Relaxed crystal structures

K4P3 (Cmcm), relaxed in r2SCAN+rVV10:
{"group": "Cmcm", "cell": {"a": 4.962, "b": 11.208, "c": 14.735}, "sites": [["K", "4a", 0, 0, 0], ["K", "4c", 0, 0.0197, 0.25], ["K", "8f", 0, 0.308, 0.1101], ["P", "4c", 0, 0.7157, 0.25], ["P", "8f", 0, 0.3846, 0.6233]]}

K4BaP2 (R3m), relaxed in r2SCAN+rVV10:
{"group": "R3m", "cell": {"a": 5.52, "c": 26.494}, "sites": [["Ba", "3a", 0, 0, 0.006], ["P", "3a", 0, 0, 0.6477], ["P", "3a", 0, 0, 0.1266], ["K", "3a", 0, 0, 0.3982], ["K", "3a", 0, 0, 0.781], ["K", "3a", 0, 0, 0.5227], ["K", "3a", 0, 0, 0.2516]]}

K5Ba2P3 (P63/mmc), relaxed in r2SCAN+rVV10:
{"group": "P6_3/mmc", "cell": {"a": 5.469, "c": 25.485}, "sites": [["Ba", "4e", 0, 0, 0.125], ["P", "2b", 0, 0, 0.25], ["K", "2c", "1/3", "2/3", 0.25], ["P", "4f", "1/3", "2/3", 0.0972], ["K", "4f", "1/3", "2/3", 0.6854], ["K", "4f", "1/3", "2/3", 0.5338]]}

K6Ba3P4 (R3m), relaxed in PBEsol:
{"group": "R3m", "cell": {"a": 5.483, "c": 47.793}, "sites": [["P", "3a", 0, 0, 0.6667], ["Ba", "3a", 0, 0, 0.0099], ["K", "3a", 0, 0, 0.3742], ["P", "3a", 0, 0, 0.0753], ["Ba", "3a", 0, 0, 0.7485], ["K", "3a", 0, 0, 0.4506], ["P", "3a", 0, 0, 0.8153], ["Ba", "3a", 0, 0, 0.1577], ["K", "3a", 0, 0, 0.5277], ["K", "3a", 0, 0, 0.8868], ["P", "3a", 0, 0, 0.2277], ["K", "3a", 0, 0, 0.5958], ["K", "3a", 0, 0, 0.2954]]}
